Relaxed structures: I41/a CaWO4(112) on C2/c LuNbO4(010)

1 cell of CaWO4(112) on 2 of LuNbO4(010), with [11-1] along [100]; the film is strained by +3.9% and +0.1% in the plane and −1.4% along its normal. The learned potential PET-MAD placed the film on the substrate, for up to three pairs of terminations. DFT then relaxed up to 6 Å on each side of the interface, with the rest of the substrate held and the rest of the film rigid, and the same atoms of each slab alone.

The interface (12 Ca, 16 Lu, 16 Nb, 112 O and 12 W atoms), relaxed in r2SCAN+rVV10:
168
Lattice="-4.6729 5.1506 0 -5.365 -5.1506 0 0 0 53.76" pbc="T T F"
O -5.234 -1.094 6.963
O -7.309 1.109 6.959
O -2.29 1.109 6.959
O -4.888 4.057 6.963
Lu -3.941 -2.572 7.959
Nb -6.276 0.005 7.991
Nb -1.257 0.005 7.991
Lu -3.595 2.579 7.959
O -5.396 -3.905 8.835
O -7.494 -1.245 8.829
O -2.475 -1.245 8.829
O -5.05 1.246 8.835
O -4.931 -1.305 9.635
O -7.613 1.306 9.631
O -2.594 1.306 9.631
O -4.585 3.845 9.635
Nb -8.783 0.002 10.411
Nb -3.764 0.002 10.411
Lu -6.446 -2.574 10.646
Lu -6.1 2.576 10.646
O -5.319 -4.286 11.525
O -7.574 -0.865 11.523
O -2.555 -0.865 11.523
O -4.973 0.864 11.525
O -5.149 -1.707 12.367
O -7.399 1.707 12.367
O -2.38 1.707 12.367
O -4.803 3.443 12.367
Lu -6.274 0 13.277
Lu -1.255 0 13.277
Nb -3.937 -2.575 13.475
Nb -3.591 2.575 13.475
O -5.084 -3.866 14.311
O -7.809 -1.284 14.311
O -2.79 -1.284 14.311
O -4.738 1.284 14.311
O -5.3 -1.284 14.993
O -7.248 1.284 14.993
O -2.229 1.284 14.993
O -4.954 3.867 14.993
Nb -6.447 -2.575 15.829
Nb -6.101 2.575 15.829
Lu -8.783 0 16.026
Lu -3.764 0 16.026
O -5.235 -3.443 16.937
O -7.658 -1.707 16.937
O -2.639 -1.707 16.937
O -4.889 1.707 16.937
O -5.062 -0.868 17.722
O -7.485 0.868 17.722
O -2.466 0.868 17.722
O -4.716 4.283 17.722
Lu -3.937 -2.575 18.633
Lu -3.591 2.575 18.633
Nb -6.274 0 18.83
Nb -1.255 0 18.83
O -5.473 -3.86 19.666
O -7.421 -1.291 19.666
O -2.402 -1.291 19.666
O -5.127 1.291 19.666
O -4.911 -1.291 20.348
O -7.636 1.291 20.348
O -2.617 1.291 20.348
O -4.565 3.86 20.348
Nb -8.783 0 21.184
Nb -3.764 0 21.184
Lu -6.447 -2.575 21.381
Lu -6.101 2.575 21.381
O -5.322 -4.283 22.292
O -7.572 -0.868 22.292
O -2.553 -0.868 22.292
O -4.976 0.868 22.292
O -7.409 1.702 23.041
O -5.168 -1.711 23.092
O -2.394 1.703 23.083
O -4.808 3.436 23.159
Lu -6.274 -0.005 23.968
Lu -1.272 0.02 23.997
Nb -3.934 -2.584 24.184
Nb -3.579 2.547 24.231
O -5.107 -3.904 24.998
O -7.767 -1.312 25.043
O -2.722 -1.314 24.956
O -4.766 1.266 25.053
O -7.346 1.262 25.583
O -2.265 1.313 25.728
O -5.178 -1.369 25.769
O -4.854 3.793 25.885
Nb -6.175 2.505 26.487
Nb -6.477 -2.502 26.635
Lu -8.781 0.042 26.597
Lu -3.779 0.1 26.827
O -2.746 -1.742 27.481
O -7.112 -1.051 27.613
O -5.508 1.273 27.645
O -5.383 -3.6 27.686
O -3.015 1.888 28.12
O -1.005 -0.955 29.161
O -3.907 -0.397 29.191
O -7.641 1.855 29.63
W -2.589 -1.527 29.747
Ca -6.206 -0.021 29.711
W -3.357 2.302 29.84
Ca -5.177 -4.176 29.977
O -8.44 -1.088 29.988
O -4.927 1.8 30.539
O -2.012 1.496 30.673
O -5.06 -2.014 31.093
O -2.369 -1.269 31.515
O -6.984 0.061 32.043
O -5.138 -4.691 32.222
O -3.499 2.902 32.605
W -4.779 -1.754 32.84
Ca -5.807 2.101 32.822
W -8.463 -0.522 32.865
Ca -2.108 0.776 32.91
O -4.421 -0.016 33.103
O -3.461 -2.752 33.542
O -6.298 -2.288 33.628
O -5.612 4.169 34.167
O -8.239 -0.262 34.614
O -2.901 1.105 35.126
O -5.702 1.51 35.205
O -4.776 -1.23 35.655
Ca -7.068 -2.041 35.913
W -4.398 0.512 35.901
Ca -8.052 1.823 35.914
W -5.358 4.42 35.924
O -5.672 -4.141 36.177
O -4.052 3.423 36.617
O -2.178 -1.33 36.705
O -6.888 0.044 37.211
O -4.151 0.764 37.659
O -4.178 -3.02 38.17
O -6.978 -2.614 38.25
O -0.688 -0.204 38.699
W -5.675 -3.613 38.946
Ca -2.98 -1.015 38.957
W -6.635 0.295 38.969
Ca -3.964 2.849 38.959
O -6.257 2.035 39.221
O -5.329 -0.702 39.661
O -8.127 -0.304 39.749
O -2.8 1.07 40.256
O -5.428 -3.36 40.703
O -4.76 3.125 41.224
O -2.916 -1.56 41.297
O -6.626 0.843 41.797
Ca -5.255 -1.322 42.028
Ca -8.922 0.017 42.044
W -2.575 1.314 42.004
W -6.279 2.591 42.005
O -7.585 -2.106 42.271
O -1.217 0.38 42.696
O -4.066 0.703 42.776
O -4.016 -3.026 43.317
O -5.972 2.894 43.738
O -6.046 -1.049 44.303
O -9.004 -0.665 44.383
Ca -4.904 0.836 44.929
O -2.675 1.79 44.914
Ca -1.196 -0.058 44.967
W -3.759 -2.782 45.094
W -7.613 -1.593 45.065
O -3.402 -1.033 45.455
O -7.063 1.411 45.678
O -5.231 -3.41 45.85
O -7.583 -1.272 46.743

The strained slab of I41/a CaWO4(112) alone (12 Ca, 48 O and 12 W atoms), relaxed in r2SCAN+rVV10:
72
Lattice="-4.6729 5.1506 0 -5.365 -5.1506 0 0 0 32" pbc="T T F"
O -3.475 2.122 6.718
O -1.173 -0.933 7.597
O -4.004 -0.566 7.771
O -7.672 1.866 7.986
W -2.65 -1.538 8.36
W -3.461 2.417 8.401
Ca -5.207 -4.271 8.472
Ca -6.175 -0.007 8.499
O -8.403 -0.964 8.563
O -2.065 1.485 9.067
O -5.033 1.865 9.145
O -5.078 -2.076 9.696
O -2.39 -1.299 10.134
O -5.167 -4.698 10.744
O -6.981 0.114 10.665
O -3.481 2.925 11.15
W -4.783 -1.773 11.433
W -8.482 -0.494 11.427
Ca -2.137 0.806 11.405
Ca -5.81 2.14 11.42
O -4.43 -0.026 11.656
O -3.479 -2.781 12.14
O -6.31 -2.293 12.209
O -5.64 4.18 12.73
O -8.267 -0.25 13.178
O -2.93 1.117 13.689
O -5.73 1.522 13.769
O -4.804 -1.218 14.218
Ca -7.096 -2.029 14.476
W -4.426 0.523 14.465
Ca -8.08 1.834 14.478
W -5.386 4.431 14.488
O -5.7 -4.129 14.741
O -4.08 3.434 15.18
O -2.206 -1.318 15.269
O -6.916 0.056 15.775
O -4.179 0.776 16.222
O -4.206 -3.008 16.734
O -7.006 -2.603 16.813
O -0.716 -0.192 17.263
W -5.703 -3.601 17.509
Ca -3.008 -1.003 17.521
W -6.663 0.307 17.532
Ca -3.992 2.86 17.523
O -6.285 2.047 17.785
O -5.357 -0.69 18.225
O -8.155 -0.292 18.313
O -2.828 1.082 18.82
O -5.456 -3.349 19.267
O -4.788 3.136 19.788
O -2.944 -1.549 19.86
O -6.654 0.854 20.361
Ca -5.284 -1.31 20.592
Ca -8.95 0.028 20.608
W -2.603 1.325 20.567
W -6.307 2.602 20.569
O -7.613 -2.094 20.835
O -1.245 0.391 21.259
O -4.094 0.714 21.34
O -4.044 -3.014 21.881
O -6 2.906 22.302
O -6.074 -1.037 22.867
O -9.032 -0.653 22.946
Ca -1.224 -0.046 23.531
Ca -4.932 0.847 23.493
O -2.704 1.802 23.478
W -7.641 -1.581 23.628
W -3.787 -2.771 23.658
O -3.43 -1.021 24.018
O -7.091 1.422 24.242
O -5.259 -3.399 24.413
O -7.611 -1.261 25.306
